Relaxed surfaces of Mg2Zr3HfN6 (C2/m)

Miller indices refer to the conventional cell with roughly a = 5.5 Å, b = 9.6 Å, c = 5.5 Å, beta = 109.4°. A slab's termination, or an adsorbate's site, needn't be the most stable one. Unless it was free, the lattice is the bulk crystal's, which may come from another functional.

A (131) slab (5 Hf, 10 Mg, 30 N and 15 Zr atoms), relaxed in r2SCAN:
60
Lattice="7.1437 0 0 -2.8359 8.5635 0 0 0 24.093" pbc="T T F"
N 1.091 0.292 7.486
N 5.325 1.772 7.517
N 2.586 3.183 7.544
N 4.011 6.049 7.488
Zr 3.185 1.08 7.615
Mg 0.384 2.497 7.58
Hf 4.652 3.924 7.624
N -0.4 4.629 7.562
Mg 1.838 5.299 7.587
Zr -1.032 6.742 7.633
N 1.103 7.505 7.559
Zr 3.274 8.181 7.622
N 3.236 1.021 9.7
N 4.66 3.929 9.692
N -1.02 6.769 9.738
N 3.245 8.156 9.704
Mg 1.096 0.349 9.8
N 0.392 2.449 9.78
Zr -0.302 4.583 9.825
N 1.815 5.367 9.78
Mg 3.954 6.033 9.81
Hf 1.121 7.421 9.83
Zr 5.43 1.777 9.853
Zr 2.466 3.224 9.862
N 1.091 0.348 12.032
Mg 3.223 1.053 12.031
N 5.337 1.817 12.047
Hf 0.371 2.482 12.046
N 2.548 3.147 12.046
Zr -1.047 6.764 12.046
N 1.083 7.508 12.037
Zr 3.224 8.208 12.013
Mg 4.662 3.91 12.062
N -0.35 4.616 12.061
Zr 1.825 5.319 12.08
N 3.966 6.019 12.056
Zr 5.419 1.74 14.231
Zr 2.455 3.187 14.24
Zr 1.043 0.381 14.268
N 0.35 2.515 14.313
Mg -0.355 4.615 14.293
Hf 3.928 6.106 14.263
Mg 1.095 7.494 14.283
N 3.234 8.16 14.313
N 3.225 1.035 14.401
N 4.649 3.942 14.393
N 1.804 5.371 14.389
N -1.075 6.758 14.355
N 1.141 0.335 16.531
Hf 3.233 1.039 16.469
N 5.299 1.781 16.549
Mg 0.357 2.466 16.513
Zr 4.699 3.884 16.478
Zr 1.775 5.346 16.471
N 3.946 6.022 16.534
Zr -1.063 6.785 16.46
Mg 3.211 8.228 16.506
N 2.56 3.192 16.576
N -0.35 4.672 16.607
N 1.038 7.478 16.605

A (10-1) slab (5 Hf, 10 Mg, 30 N and 15 Zr atoms), relaxed in r2SCAN:
60
Lattice="6.3933 0 0 0 9.5912 0 0 0 24.0666" pbc="T T F"
N 1.65 0 7.549
N 4.717 0 7.523
N 1.613 3.239 7.53
N 4.739 3.247 7.496
N 4.739 6.344 7.496
N 1.613 6.352 7.53
Zr 3.195 1.597 7.592
Mg 6.362 1.571 7.571
Zr 6.344 4.796 7.634
Zr 3.195 7.994 7.592
Mg 6.362 8.02 7.571
Hf 3.195 4.796 7.673
N 3.172 1.594 9.7
N 6.378 1.592 9.74
N 3.171 4.796 9.731
N 6.362 4.796 9.744
N 3.172 7.997 9.7
N 6.378 8 9.74
Hf 1.548 0 9.823
Zr 4.833 0 9.827
Zr 1.54 3.147 9.828
Mg 4.776 3.177 9.798
Zr 1.54 6.445 9.828
Mg 4.776 6.414 9.798
N 1.639 0 11.999
Mg 3.188 1.595 12.033
Zr 6.384 1.611 12.033
N 4.777 3.208 12.001
Zr 3.188 4.796 12.033
Hf 6.384 4.796 12.033
N 4.777 6.383 12.001
Mg 3.188 7.996 12.033
Zr 6.384 7.981 12.033
N 4.737 0 12.067
N 1.598 3.208 12.066
N 1.598 6.383 12.066
Zr 1.543 0 14.24
Hf 4.827 0 14.244
Zr 4.835 3.147 14.239
Zr 4.835 6.445 14.239
N 6.391 1.592 14.327
Mg 1.599 3.177 14.268
N 0.013 4.796 14.323
N 3.205 4.796 14.335
Mg 1.599 6.414 14.268
N 6.391 8 14.327
N 3.204 1.594 14.366
N 3.204 7.997 14.366
Zr 0.032 4.796 16.432
Hf 3.181 4.796 16.394
N 1.659 0 16.543
N 4.726 0 16.518
Mg 0.013 1.571 16.495
Zr 3.181 1.597 16.474
N 4.763 3.239 16.536
N 4.763 6.352 16.536
Mg 0.013 8.02 16.495
Zr 3.181 7.994 16.474
N 1.636 3.247 16.57
N 1.636 6.344 16.57
